Relaxed surfaces of CsGdF4 (P21/m)

Miller indices refer to the conventional cell with roughly a = 4.4 Å, b = 6.9 Å, c = 7.6 Å, beta = 95.9°. A slab's termination, or an adsorbate's site, needn't be the most stable one. Unless it was free, the lattice is the bulk crystal's, which may come from another functional.

A (010) slab (4 Cs, 16 F and 4 Gd atoms), relaxed in r2SCAN:
24
Lattice="4.3949 0 0 0.8184 7.5873 0 0 0 29.6552" pbc="T T F"
F 2.449 0.894 8.044
Cs 0.331 2.733 8.838
F 2.863 4.935 8.905
Gd 3.149 6.97 9.571
F 0.956 7.182 9.598
F 2.276 1.266 10.948
F 3.405 6.289 11.705
F 0.391 0.119 12.943
Gd 2.607 0.607 13.102
Cs 1.22 4.661 13.179
F 3.384 2.638 13.375
F 3.437 6.382 14.524
F 1.762 1.203 15.154
F 1.814 4.947 16.302
Cs 3.978 2.923 16.503
Gd 2.592 6.978 16.577
F 4.808 7.466 16.735
F 1.794 1.295 17.974
F 2.924 6.317 18.729
F 4.243 0.398 20.079
Gd 2.051 0.612 20.107
F 2.337 2.647 20.772
Cs 4.868 4.849 20.842
F 2.75 6.689 21.634

A (001) slab (4 Cs, 16 F and 4 Gd atoms), relaxed in r2SCAN:
24
Lattice="4.3949 0 0 0 6.9465 0 0 0 29.8685" pbc="T T F"
Cs 3.25 5.21 8.329
F 2.515 1.737 8.486
F 1.064 3.845 9.851
F 1.064 6.575 9.851
Gd 1.685 1.737 10.464
F 3.861 1.737 11.021
F 3.26 5.21 11.211
Gd 1.033 5.21 11.754
F 1.678 0.329 12.363
F 1.678 3.144 12.363
F 0.219 5.21 13.794
Cs 3.919 1.737 14.017
Cs 2.416 5.21 15.854
F 1.72 1.737 16.074
F 0.262 3.803 17.505
F 0.262 6.617 17.505
Gd 0.907 1.737 18.115
F 3.075 1.737 18.657
F 2.474 5.21 18.848
Gd 0.255 5.21 19.405
F 0.876 0.372 20.017
F 0.876 3.101 20.017
F 3.82 5.21 21.383
Cs 3.084 1.737 21.54

A (101) slab (6 Cs, 24 F and 6 Gd atoms), relaxed in r2SCAN:
36
Lattice="6.9465 0 0 0 9.2057 0 0 0 26.7299" pbc="T T F"
F 1.737 6.659 8.449
F 3.823 4.786 8.895
F 6.597 4.786 8.895
F 1.737 2.793 9.401
Cs 5.21 2.211 9.492
Gd 1.737 4.962 9.781
F 5.21 8.359 9.766
Gd 5.21 6.183 9.947
Cs 1.737 9.047 9.851
F 0.248 6.475 10.951
F 3.226 6.475 10.951
F 5.21 4.506 11.417
F 1.737 4.168 11.914
F 3.79 2.174 12.318
F 6.629 2.174 12.318
F 1.737 0.182 12.757
Cs 5.21 8.698 13.05
Gd 1.737 2.336 13.253
Gd 5.21 3.631 13.476
Cs 1.737 6.475 13.683
F 5.21 5.784 13.971
F 0.317 3.793 14.411
F 3.156 3.793 14.411
F 5.21 1.799 14.816
F 1.737 1.46 15.312
F 3.721 8.698 15.78
F 6.698 8.698 15.78
Gd 1.737 8.99 16.783
Cs 5.21 6.126 16.882
Gd 5.21 1.006 16.95
F 1.737 6.813 16.959
Cs 1.737 3.757 17.237
F 5.21 3.175 17.329
F 0.35 1.181 17.835
F 3.123 1.181 17.835
F 5.21 8.514 18.282

A (100) slab (6 Cs, 24 F and 6 Gd atoms), relaxed in r2SCAN:
36
Lattice="6.9465 0 0 0 7.6313 0 0 0 28.8237" pbc="T T F"
F 1.737 0.141 8.327
Cs 1.737 2.917 8.493
F 5.21 2.212 8.804
F 3.799 6.271 9.546
F 6.621 6.271 9.546
Gd 5.21 0.359 9.878
Gd 1.737 6.885 10.299
F 0.257 1.086 10.631
F 3.216 1.086 10.631
F 1.737 4.712 10.799
Cs 5.21 4.21 11.321
F 5.21 7.141 11.935
F 1.737 7.111 12.552
Cs 1.737 2.474 12.971
F 5.21 1.979 13.425
F 3.775 5.683 13.947
F 6.644 5.683 13.947
Gd 5.21 7.516 14.138
Gd 1.737 6.331 14.688
F 0.302 0.533 14.878
F 3.171 0.533 14.878
F 1.737 4.237 15.401
Cs 5.21 3.742 15.854
F 5.21 6.736 16.274
F 1.737 6.706 16.891
Cs 1.737 2.007 17.504
F 5.21 1.504 18.027
F 3.73 5.13 18.195
F 6.69 5.13 18.195
Gd 5.21 6.963 18.527
Gd 1.737 5.858 18.948
F 0.326 7.577 19.279
F 3.148 7.577 19.279
F 1.737 4.006 20.023
Cs 5.21 3.299 20.334
F 5.21 6.076 20.499

A (011) slab (6 Cs, 24 F and 6 Gd atoms), relaxed in r2SCAN:
36
Lattice="4.3949 0 0 0.8184 10.2869 0 0 0 30.4936" pbc="T T F"
F 2.193 1.262 8.129
Cs 0.897 9.634 8.386
F 4.103 3.259 8.725
F 1.95 5.341 8.964
Gd 1.868 3.095 9.268
F 3.135 8.069 9.611
F 1.045 1.72 10.773
Gd 2.534 6.381 10.884
F 2.592 4.03 11.182
F 4.711 6.004 11.202
Cs 3.201 0.174 12.108
F 1.851 8.233 12.057
F 2.519 5.937 13.19
Cs 0.38 3.792 13.353
F 4.075 8.181 14.009
F 1.885 10.117 14.177
Gd 1.852 7.777 14.326
F 2.529 2.257 14.821
F 1.047 6.225 15.675
Gd 1.724 0.705 16.168
F 2.51 8.651 16.316
F 3.896 0.299 16.483
Cs 3.194 4.692 17.145
F 1.053 2.544 17.304
F 1.726 0.249 18.436
Cs 4.771 8.309 18.384
F 3.256 2.479 19.29
F 0.983 4.453 19.31
Gd 1.039 2.101 19.61
F 2.528 6.767 19.727
F 0.435 0.411 20.879
Gd 1.705 5.386 21.227
F 1.621 3.14 21.529
F 3.865 5.219 21.768
Cs 3.492 9.13 22.104
F 1.379 7.215 22.371

A (11-1) slab (8 Cs, 32 F and 8 Gd atoms), relaxed in r2SCAN with the first 18 atoms held:
48
Lattice="8.22 0 0 -1.9122 8.1671 0 0 0 30.06" pbc="T T F"
Gd 5.966 1.985 12.945
F 7.196 3.968 12.937
Cs 0.345 7.712 13.235
Cs 4.784 5.953 13.375
F -0.155 1.53 13.672
Gd 1.076 3.512 13.664
F 5.526 0.347 14.346
F 4.807 3.165 14.446
F 2.433 4.777 14.969
F 2.258 2.095 15.091
F -0.116 3.707 15.614
F -0.834 6.525 15.714
Gd 3.616 3.36 16.396
F 4.846 5.342 16.388
Cs -0.093 0.919 16.685
Cs 2.434 7.327 16.825
F 5.716 2.905 17.123
Gd 6.946 4.887 17.115
F 5.911 7.764 8.445
F 4.985 1.795 8.801
Cs 3.051 7.103 8.932
F 1.382 2.739 9.159
F 3.918 4.459 9.288
F 2.52 0.352 9.768
Cs 6.853 4.789 9.805
Gd 0.392 0.874 9.922
Gd 3.501 2.512 10.142
F 7.049 2.013 10.928
F 6.401 7.407 11.32
F 4.53 0.901 11.6
F 4.715 3.515 11.733
F 1.788 2.202 11.812
F 1.596 5.11 12.306
F 3.09 1.764 17.753
F 2.904 4.672 18.246
F -0.025 3.355 18.327
F 0.165 5.967 18.46
F 4.595 7.636 18.743
F 5.861 4.863 19.13
Gd 1.196 4.351 19.914
Gd 4.299 5.999 20.14
Cs 6.07 2.091 20.261
F 2.169 6.512 20.299
F 0.79 2.4 20.763
F 3.317 4.13 20.899
Cs -0.272 7.921 21.14
F -0.299 5.055 21.252
F 5.09 7.275 21.618

A (11-1) slab (12 Cs, 48 F and 12 Gd atoms), relaxed in r2SCAN with the first 18 atoms held:
72
Lattice="8.22 0 0 -1.9122 8.1671 0 0 0 36.9606" pbc="T T F"
Gd 3.616 3.36 16.396
F 4.846 5.342 16.388
Cs -0.093 0.919 16.685
Cs 2.434 7.327 16.825
F 5.716 2.905 17.123
Gd 6.946 4.887 17.115
F 3.176 1.721 17.797
F 2.458 4.539 17.897
F 0.083 6.151 18.42
F -0.091 3.47 18.541
F 5.754 5.082 19.064
F 5.036 7.9 19.164
Gd 1.266 4.734 19.846
F 2.496 6.716 19.838
Cs 5.777 2.294 20.135
Cs 1.997 0.535 20.275
F 3.366 4.279 20.573
Gd 4.596 6.261 20.565
F 6.014 7.827 8.446
Cs 3.114 7.822 8.765
F 4.775 2.588 9.004
Cs 6.623 4.779 9.389
F 2.599 0.912 9.481
F 3.399 5.05 9.513
F 0.931 2.986 9.55
Gd 0.498 0.811 10.059
Gd 3.166 3.076 10.38
F 6.79 1.268 11.029
F -1.251 7.153 11.233
F 4.946 3.791 11.647
F 4.119 1.345 11.764
F 1.535 1.845 11.92
F 2.183 4.412 12.137
F -0.843 3.918 12.81
Gd 5.856 2.107 12.913
Cs 0.798 7.385 13.229
Cs 5.023 6.116 13.379
Gd 1.088 3.26 13.678
F 7.877 1.462 13.809
F 5.313 0.361 14.187
F 4.837 3.286 14.492
F 2.359 4.687 14.959
F 2.349 1.96 15.058
F -0.132 3.685 15.594
F -0.818 6.521 15.71
F 0.81 3.1 21.25
F 0.123 5.936 21.366
F 5.863 7.661 21.902
F 5.853 4.935 22.002
F 3.374 6.335 22.468
F 4.81 1.093 22.772
F 0.335 8.159 23.151
Gd -1.096 6.362 23.283
Cs 3.189 3.505 23.582
Cs 7.413 2.236 23.732
Gd 2.356 7.515 24.047
F 0.835 5.704 24.151
F 6.028 5.21 24.824
F -1.543 7.776 25.04
F 6.006 0.108 25.195
F 3.266 5.831 25.314
F 1.243 2.469 25.727
F 3.335 0.188 25.93
Gd 5.045 6.546 26.58
Gd 1.407 0.643 26.901
F 4.812 4.572 27.448
F -0.94 6.636 27.41
F 7.525 0.543 27.478
Cs 1.589 4.843 27.572
F 3.437 7.035 27.957
Cs 5.098 1.8 28.199
F 2.198 1.794 28.514

A (21-2) slab (12 Cs, 48 F and 12 Gd atoms), relaxed in r2SCAN with the first 32 atoms held:
72
Lattice="8.388 0 0 1.8739 14.4506 0 0 0 29.4192" pbc="T T F"
F 8.417 11.572 12.123
F 3.399 5.844 12.165
Cs 8.453 8.039 12.398
F 5.97 2.369 12.647
F 3.399 3.099 12.951
Cs 2.79 11.88 13.199
F 7.844 14.075 13.432
F 2.826 8.346 13.475
F 5.733 8.378 13.585
Gd 6.922 12.016 13.675
Gd 4.321 1.224 13.834
F 5.51 4.862 13.923
F 8.417 4.894 14.034
F 5.273 13.616 14.076
Cs 8.453 1.36 14.309
F 7.844 10.141 14.557
F 5.273 10.871 14.862
Cs 2.79 5.202 15.11
F 7.844 7.396 15.343
F 2.826 1.668 15.386
F 5.733 1.7 15.496
Gd 6.922 5.338 15.586
Gd 6.195 8.996 15.745
F 7.384 12.634 15.834
F 1.903 12.666 15.945
F 5.273 6.938 15.987
Cs 1.939 9.132 16.22
F 7.844 3.463 16.468
F 5.273 4.193 16.773
Cs 4.664 12.974 17.021
F 7.844 0.718 17.254
F 4.7 9.44 17.297
F 5.194 10.284 8.04
Cs 2.336 10.057 8.204
F 8.127 10.783 9.075
F 1.323 1.038 9.233
F 6.259 13.386 9.274
Gd 6.143 11.143 9.698
F 3.871 12.104 9.784
F 3.842 3.645 10.115
Cs 6.769 0.666 10.312
Gd 4.403 14.173 10.332
F 6.827 3.68 10.46
F 2.801 8.528 10.553
Cs 1.2 3.91 11.005
F 5.716 9.387 10.996
F 5.885 6.373 11.351
F 3.957 0.73 11.612
Gd 5.129 4.224 11.71
F 5.623 12.178 11.769
Gd 4.299 7.854 11.945
F 2.89 14.37 11.871
F 1.839 6.643 17.548
Gd 8.818 13.159 17.474
Gd 6.115 2.338 17.71
F 7.495 8.835 17.651
F 7.287 5.832 17.807
F 5.358 0.188 18.068
Cs 1.655 2.651 18.416
F 7.403 11.625 18.423
F 1.93 12.49 18.867
F 4.416 2.881 18.958
Cs 4.474 5.895 19.107
Gd 8.713 6.844 19.086
F 7.4 2.915 19.305
F 9.245 8.913 19.636
Gd 6.972 9.871 19.722
F 6.857 7.629 20.145
F 1.531 5.529 20.187
F 4.989 10.238 20.342
Cs 2.391 10.965 21.216
F 7.921 10.732 21.38

A (121) slab (10 Cs, 40 F and 10 Gd atoms), relaxed in r2SCAN with the first 20 atoms held:
60
Lattice="9.2057 0 0 4.228 10.0368 0 0 0 29.2726" pbc="T T F"
F 2.122 1.231 12.477
F 5.815 3.291 12.475
F 8.839 5.821 12.923
F 1.96 4.051 13.204
F 8.235 9.443 13.562
F 10.562 7.673 13.842
F 0.152 0.166 14.29
F 3.845 2.226 14.288
Cs 6.24 5.419 14.516
Gd 2.3 0.511 14.621
Gd 10.384 5.561 14.651
Cs 6.444 0.652 14.757
F 8.839 3.845 14.984
F 3.326 5.906 14.982
F 6.35 8.436 15.43
F 8.677 6.666 15.711
F 1.518 2.02 16.069
F 3.845 0.25 16.349
F 6.869 2.781 16.797
F 10.562 4.841 16.795
F 5.041 0.479 7.912
F 3.493 5.659 8.304
Cs 2.263 0.185 9.128
F 9.232 4.991 9.415
Cs 6.368 5.193 9.497
Gd 6.22 0.395 9.668
F 6.998 2.404 9.679
F 12.508 9.662 9.661
Gd 11.302 5.25 9.793
F 8.938 8.659 9.997
F 2.179 3.119 10.352
F 4.424 1.434 10.689
F 10.827 6.924 11.092
F 3.828 5.02 11.262
F 6.893 7.536 11.671
F 10.551 9.717 11.866
Cs 8.695 2.739 11.996
Gd 9.012 7.957 12.106
Gd 3.69 2.905 12.159
Cs 4.025 8.17 12.224
Gd 8.994 3.167 17.112
Cs 3.681 7.935 17.051
Gd 7.899 8.151 17.167
Cs 3.988 3.332 17.277
F 6.359 6.393 17.406
F 10.018 8.571 17.605
F 8.856 1.052 18.011
F 6.084 9.185 18.181
F 8.262 4.643 18.578
F 1.297 2.954 18.922
F 7.971 7.448 19.277
Gd 1.382 0.823 19.48
F 5.694 3.661 19.587
Gd 6.465 5.674 19.604
F 4.4 6.431 19.609
Cs 6.316 0.874 19.77
F 3.452 1.079 19.858
Cs 10.425 5.882 20.144
F 9.193 0.405 20.968
F 7.645 5.583 21.357

A (112) slab (10 Cs, 40 F and 10 Gd atoms), relaxed in r2SCAN with the first 24 atoms held:
60
Lattice="8.22 0 0 -3.083 11.1128 0 0 0 30.6642" pbc="T T F"
F -2.8 10.585 13.063
Gd 6.403 0.315 13.222
F 2.671 1.17 13.261
F 4.303 4.816 13.387
Cs 5.482 7.557 13.59
F 5.22 2.16 14.023
F -0.387 9.47 14.105
Cs -0.649 4.073 14.538
F 0.531 6.813 14.742
Gd 1.513 0.201 14.906
F 2.162 10.459 14.867
F 7.633 1.044 15.066
F 3.07 7.872 15.599
Gd 0.97 8.714 15.758
F 5.459 9.569 15.797
F 1.953 2.102 15.922
Cs 3.132 4.843 16.126
F 5.483 6.756 16.641
F -0.213 10.559 16.559
Cs 5.222 1.359 17.074
F 6.401 4.1 17.277
F -0.188 7.746 17.403
Gd 4.3 8.6 17.442
F 2.2 9.443 17.601
F 5.379 5.056 8.136
Cs 5.553 2.108 8.517
F -0.37 4.104 9.125
F -0.029 1.224 9.79
Gd 6.272 5.698 9.947
F -0.679 7.47 10.098
F 2.663 2.439 10.436
Gd 0.521 3.021 10.809
F 5.31 3.789 10.826
F 4.646 6.727 10.889
Cs -0.669 10.322 10.969
F 5.014 1.068 11.555
F -0.518 4.944 11.598
Cs 1.867 6.893 11.929
F 2.838 9.529 12.309
F 7.608 2.093 12.415
Gd 3.917 2.923 12.371
F 1.832 3.824 12.505
F 0.651 5.091 18.158
F 3.095 6.823 18.249
Gd -1.433 5.993 18.293
F 4.782 10.499 18.356
Cs 0.617 2.022 18.735
F 3.002 3.971 19.066
F 5.689 7.847 19.109
Cs 0.07 9.704 19.696
F 6.06 2.19 19.775
F 5.392 5.127 19.838
Gd 1.963 5.893 19.855
F -0.179 6.476 20.228
F 3.166 1.444 20.565
Gd 4.433 3.218 20.716
F 2.513 7.69 20.875
F 2.853 4.81 21.539
Cs 5.151 6.807 22.148
F 5.325 3.86 22.527

A (121) slab (10 Cs, 40 F and 10 Gd atoms), relaxed in r2SCAN with the first 28 atoms held:
60
Lattice="9.2057 0 0 4.228 10.0368 0 0 0 30.7258" pbc="T T F"
Cs 6.24 5.419 12.735
Gd 2.3 0.511 12.841
Gd 10.384 5.561 12.871
Cs 6.444 0.652 12.976
F 8.839 3.845 13.204
F 3.326 5.906 13.202
F 6.35 8.436 13.65
F 8.677 6.666 13.931
F 1.518 2.02 14.288
F 3.845 0.25 14.569
F 6.869 2.781 15.017
F 10.562 4.841 15.015
Cs 3.751 8.034 15.242
Gd 9.016 3.125 15.348
Gd 7.896 8.175 15.378
Cs 3.955 3.267 15.483
F 6.35 6.46 15.711
F 10.043 8.52 15.709
F 8.839 1.014 16.157
F 6.188 9.28 16.438
F 8.235 4.635 16.795
F 1.356 2.865 17.076
F 4.38 5.395 17.524
F 8.073 7.456 17.522
Cs 6.24 0.612 17.749
Gd 1.179 0.753 17.885
Gd 6.528 5.74 17.855
Cs 10.672 5.881 17.99
F 2.535 3.103 8.663
F 10.266 8.26 8.98
Cs 8.954 2.775 9.911
F 6.772 7.619 9.98
Cs 3.903 7.782 10.194
F 5.75 2.163 10.376
Gd 3.721 3.007 10.411
F 4.554 4.998 10.426
Gd 8.824 7.868 10.431
F 2.206 1.238 10.74
F 8.877 5.758 11.062
F 1.93 4.081 11.417
F 8.299 9.482 11.79
F 10.535 7.653 11.943
F 0.174 0.093 12.417
F 3.835 2.268 12.599
F 3.871 9.033 18.127
F 3.304 1.172 18.307
F 6.376 3.648 18.782
F 8.614 1.821 18.936
F 5.777 7.22 19.309
F 8.035 5.541 19.663
F 1.273 0.026 19.986
Gd 8.085 3.432 20.298
F 3.151 6.304 20.299
Gd 3.985 8.294 20.315
F 11.164 9.14 20.351
Cs 3.799 3.519 20.534
F 10.134 3.68 20.761
Cs 7.957 8.524 20.818
F 6.637 3.04 21.742
F 5.173 8.197 22.063

A (120) slab (8 Cs, 32 F and 8 Gd atoms), relaxed in r2SCAN with the first 16 atoms held:
48
Lattice="7.6313 0 0 -0.9426 11.1636 0 0 0 28.3109" pbc="T T F"
F 1.551 4.602 12.233
Gd 7.066 5.071 12.606
Gd 5.369 11.13 12.986
F 4.195 0.436 13.359
F 5.227 4.062 13.628
Cs 3.325 6.475 13.723
F 6.289 6.76 13.949
F 4.756 9.259 14.112
F -0.424 10.362 14.199
F 6.617 1.698 14.362
Cs 1.95 1.983 14.588
F 0.048 4.396 14.683
F 1.08 8.022 14.952
Gd 6.594 8.491 15.325
Gd 5.841 3.387 15.705
F 3.724 3.856 16.078
F 6.245 7.06 8.419
F 6.184 2.416 8.467
Cs 0.286 4.823 8.538
F 1.558 2.169 9.227
F 6.484 10.154 9.43
Gd 7.34 1.236 9.8
Gd 5.829 7.952 10.301
F 3.763 8.267 10.672
Cs 3.834 3.137 10.833
F 5.523 0.593 10.968
F 6.879 3.323 11.095
F 0.039 6.886 11.244
F 5.315 5.891 11.286
F 0.503 0.873 11.878
Cs 1.577 9.668 11.909
F 6.284 9.329 11.956
F 4.772 7.585 16.433
Cs 2.755 9.953 16.405
F 5.679 10.293 16.355
F -0.039 2.566 17.025
F 5.236 1.572 17.066
F 6.027 5.135 17.215
F -0.249 7.865 17.343
Cs 1.44 5.321 17.477
F 1.512 0.191 17.641
Gd 7.077 0.506 18.01
Gd 5.565 7.224 18.511
F 5.478 9.469 18.881
F 3.714 6.292 19.081
Cs 4.983 3.634 19.764
F 6.719 6.041 19.843
F 6.658 1.399 19.891

A (10-1) slab (6 Cs, 24 F and 6 Gd atoms), relaxed in r2SCAN:
36
Lattice="6.9465 0 0 0 8.388 0 0 0 28.9487" pbc="T T F"
F 5.21 1.868 8.198
F 5.21 4.895 8.657
Cs 5.21 7.603 9.046
Gd 5.21 3.162 9.864
F 0.337 3.973 10.399
F 3.137 3.973 10.399
F 3.595 1.38 10.579
F 6.825 1.38 10.579
Gd 1.737 2.436 11.261
Cs 1.737 6.467 11.521
F 5.21 6.301 12.084
F 5.21 3.321 12.225
F 1.737 0.876 12.804
F 1.737 3.82 12.952
Cs 5.21 0.632 13.268
Gd 5.21 4.91 13.789
F 0.266 5.962 14.132
F 3.207 5.962 14.132
F 3.74 3.411 14.817
F 6.68 3.411 14.817
Gd 1.737 4.463 15.16
Cs 1.737 0.352 15.679
F 5.21 5.552 15.997
F 5.21 0.108 16.145
F 1.737 6.052 16.724
F 1.737 3.072 16.865
Cs 5.21 2.905 17.427
Gd 5.21 6.936 17.688
F 0.122 7.992 18.37
F 3.351 7.992 18.37
F 3.81 5.399 18.55
F 6.61 5.399 18.55
Gd 1.737 6.21 19.085
Cs 1.737 1.77 19.902
F 1.737 4.477 20.292
F 1.737 7.504 20.751

A (211) slab (12 Cs, 48 F and 12 Gd atoms), relaxed in r2SCAN:
72
Lattice="10.3194 0 0 -1.3159 11.4572 0 0 0 27.9674" pbc="T T F"
F 8.739 2.994 7.652
F 6.333 0.361 8.009
Cs 9.006 5.837 8.168
F 5.977 3.379 9.017
Gd 7.581 1.932 9.056
F 3.618 8.405 9.297
F 0.903 4.823 9.435
F 6.437 8.445 9.487
Gd 5.099 10.163 9.549
F 2.861 10.794 9.641
F 7.122 11.342 9.593
Cs 3.523 2.056 9.865
Cs 4.913 5.903 10.108
F 0.542 7.576 10.262
F 6.313 0.757 10.797
F 8.517 2.893 10.809
Gd 2.091 9.101 10.913
F 0.337 10.362 10.98
F 8.86 5.633 11.152
Gd 0.87 5.588 11.445
F 2.523 4.136 11.576
F 4.376 9.695 11.585
F 2.675 6.995 11.725
Cs 8.306 8.599 11.838
Cs 0.308 1.114 12.168
F 6.023 2.981 12.278
F 6.413 5.813 12.641
Gd 7.906 4.188 12.664
F -0.101 4.109 12.897
Gd 6.337 0.816 13.131
F 0.19 7.027 13.148
F 2.192 9.565 13.077
F 6.633 10.78 13.123
F 4.027 0.859 13.151
F 8.244 2.05 13.468
Cs 4.576 7.917 13.883
Cs 3.669 3.834 14.099
F 0.005 9.703 14.513
F 8.052 4.73 14.825
F 4.222 10.897 14.837
F 1.61 0.971 14.862
F 6.059 2.197 14.904
Gd 1.911 10.939 14.854
F 8.345 7.645 15.084
F 1.833 5.941 15.328
Gd 0.338 7.564 15.312
F 2.223 8.77 15.7
Cs 7.945 10.638 15.816
Cs -0.072 3.148 16.135
F 5.569 4.756 16.256
F 3.872 2.035 16.386
F 5.722 7.613 16.407
Gd 7.375 6.161 16.534
F -0.614 6.114 16.822
F 7.894 1.377 17.008
Gd 6.148 2.648 17.07
F -0.267 8.853 17.172
F 1.937 10.988 17.19
F 7.703 4.169 17.714
Cs 3.327 5.858 17.865
Cs 4.727 9.707 18.107
F 1.115 0.403 18.368
F 5.374 0.966 18.355
Gd 3.134 1.59 18.425
F 1.795 3.306 18.479
F 7.347 6.922 18.545
F 4.609 3.354 18.669
Gd 0.663 9.818 18.925
F 2.276 8.383 18.967
Cs 9.565 5.906 19.808
F 1.889 11.404 19.976
F -0.492 8.748 20.326

A (110) slab (6 Cs, 24 F and 6 Gd atoms), relaxed in r2SCAN with the first 12 atoms held:
36
Lattice="7.6313 0 0 -0.4713 8.2065 0 0 0 28.5824" pbc="T T F"
Cs 3.325 8.079 12.778
F 0.048 5.799 12.995
F 6.761 0.066 13.085
Gd 5.841 4.509 13.625
F 5.227 2.37 14.067
F 3.724 4.828 14.132
F 1.551 0.925 14.45
F 0.048 3.382 14.515
Gd 7.066 1.244 14.957
F 6.145 5.687 15.497
F 4.756 8.16 15.587
Cs 1.479 5.88 15.805
F 5.644 2.983 8.338
Cs 4.019 5.55 9.1
F 6.805 5.736 9.56
Gd 6.097 2.076 10.152
F 5.223 8.113 10.199
F 0.432 1.038 10.592
F 1.638 6.632 10.87
F 4.162 2.353 10.987
Gd 7.138 7.046 11.201
F 6.704 3.4 11.786
F 5.228 5.826 11.902
Cs 1.941 3.623 12.189
Cs 3.335 2.131 16.394
F -0.423 8.132 16.679
F 6.202 2.353 16.795
Gd 5.297 6.914 17.381
F 1.112 3.399 17.595
F 3.166 7.326 17.713
F 4.842 4.715 17.991
Gd 6.809 3.677 18.43
F 7.211 5.847 18.385
F 6.101 0.024 19.018
Cs 1.257 0.203 19.483
F 7.264 2.77 20.245

A (113) slab (12 Cs, 48 F and 12 Gd atoms), relaxed in r2SCAN with the first 30 atoms held:
72
Lattice="8.22 0 0 -0.7333 14.057 0 0 0 30.7166" pbc="T T F"
F -0.412 10.397 12.729
F -0.387 7.477 13.051
F 0.531 4.75 13.198
F 1.22 13.96 13.509
F 2.137 11.232 13.656
F 2.162 8.313 13.979
Cs 3.132 2.562 14.204
F 3.07 5.636 14.232
Gd 6.65 9.147 14.171
Gd 0.97 6.436 14.54
F 4.55 9.947 14.48
Cs 4.489 13.021 14.508
F 5.459 7.27 14.733
F 5.483 4.351 15.056
F 6.401 1.623 15.203
F 7.09 10.834 15.514
F -0.213 8.106 15.661
F -0.188 5.187 15.983
F 0.721 2.51 16.236
Gd 4.3 6.02 16.176
Cs 0.049 13.493 16.209
Gd 6.841 3.31 16.545
F 2.2 6.821 16.485
Cs 2.139 9.895 16.513
F 3.109 4.144 16.738
F 3.134 1.224 17.06
F 3.318 12.554 17.207
F 4.74 7.707 17.519
F 5.658 4.979 17.666
F 5.682 2.06 17.988
Cs 2.389 12.279 8.172
F 3.044 1.139 8.377
F 5.538 0.03 9.192
F 4.895 11.194 9.23
F -0.442 12.096 10.172
Gd 3.934 1.395 10.289
Cs -0.002 8.525 10.435
Gd 5.637 12.633 10.618
F 5.216 3.095 10.748
F 2.181 13.426 10.775
F 1.942 10.597 11.043
F 2.812 7.868 11.251
F 2.314 2.254 11.399
F 5.324 0.307 11.772
Cs 5.049 5.752 12.099
F 4.531 11.428 12.055
F 5.441 8.758 12.213
Gd 0.824 12.288 12.168
Cs 7.731 2.225 12.433
F 6.966 13.147 12.435
Gd 3.33 9.537 12.529
Gd 1.941 2.92 18.187
Cs 5.761 10.232 18.284
F 5.791 13.367 18.281
Gd 4.446 0.169 18.549
F -0.17 3.699 18.503
Cs 0.223 6.704 18.618
F 0.74 1.029 18.661
F -0.054 12.15 18.944
F 2.959 10.205 19.318
F 2.459 4.59 19.466
F 3.329 1.86 19.673
F 2.355 13.09 19.941
F 0.057 9.362 19.967
Gd 7.121 13.881 20.098
Cs 5.273 3.932 20.282
Gd 1.338 11.063 20.427
F 5.713 0.36 20.544
F 0.375 1.263 21.486
F -0.268 12.427 21.524
F 2.227 11.32 22.339
Cs 2.881 0.179 22.545

A (130) slab (12 Cs, 48 F and 12 Gd atoms), relaxed in r2SCAN with the first 26 atoms held:
72
Lattice="7.6313 0 0 -1.4139 14.8354 0 0 0 28.4798" pbc="T T F"
F 3.252 13.499 12.106
F 1.551 6.414 12.282
Gd -0.566 6.943 12.562
F 0.519 2.8 12.682
F 7.088 0.089 12.861
Cs 2.421 0.41 13.031
F -0.424 12.437 13.159
F 4.756 11.337 13.275
Cs 3.325 8.529 13.403
F 6.289 8.85 13.573
F 5.227 6.139 13.752
Gd 6.312 1.995 13.871
F 4.195 2.525 14.152
F 1.08 10.275 14.328
Gd 6.594 10.804 14.608
F 0.048 6.661 14.728
F 6.617 3.95 14.907
Cs 1.95 4.271 15.077
F 0.519 1.463 15.205
F 5.698 0.362 15.321
Cs 2.853 12.39 15.449
F 5.818 12.711 15.619
F 4.756 10 15.798
Gd 5.841 5.856 15.917
F 3.724 6.386 16.198
F 0.609 14.136 16.374
F 0.836 14.444 7.654
F 6.432 7.726 8.24
F 7.154 1.624 8.641
Cs 1.535 7.11 8.671
F -0.464 10.598 8.936
Cs 4.291 1.344 8.974
Gd -0.758 14.639 8.989
F 3.62 9.047 9.25
F 5.722 3.792 9.36
F 1.477 4.295 9.636
Gd 5.765 9.127 9.684
F 4.918 13.89 9.712
F 1.477 1.362 10.299
Gd -0.165 3.169 10.461
Cs 1.812 11.136 10.599
F 5.012 11.085 10.66
F -0.265 13.415 10.699
F 0.008 8.534 11.006
F 5.234 7.502 11.25
Cs 3.82 4.726 11.418
F 6.794 4.988 11.58
F 5.715 2.182 11.663
Gd 5.329 12.947 11.85
Gd 6.163 14.688 16.63
F -0.44 10.618 16.816
F 6.113 7.811 16.901
Cs 1.456 8.074 17.062
F 0.041 5.297 17.229
F 5.266 4.265 17.473
F 0.254 1.713 17.823
F 4.126 14.221 17.782
Cs 3.463 1.664 17.882
Gd 5.44 9.63 18.02
F 3.798 11.437 18.18
Gd 7.139 3.674 18.797
F 3.8 8.503 18.844
F -1.057 13.743 18.767
F -0.444 9.011 19.119
F 1.654 3.749 19.23
Cs 0.983 11.46 19.503
Gd 4.619 12.995 19.49
F 5.732 2.212 19.551
Cs 3.739 5.686 19.81
F 5.751 11.174 19.841
F 6.478 5.082 20.236
F 3.024 13.194 20.823
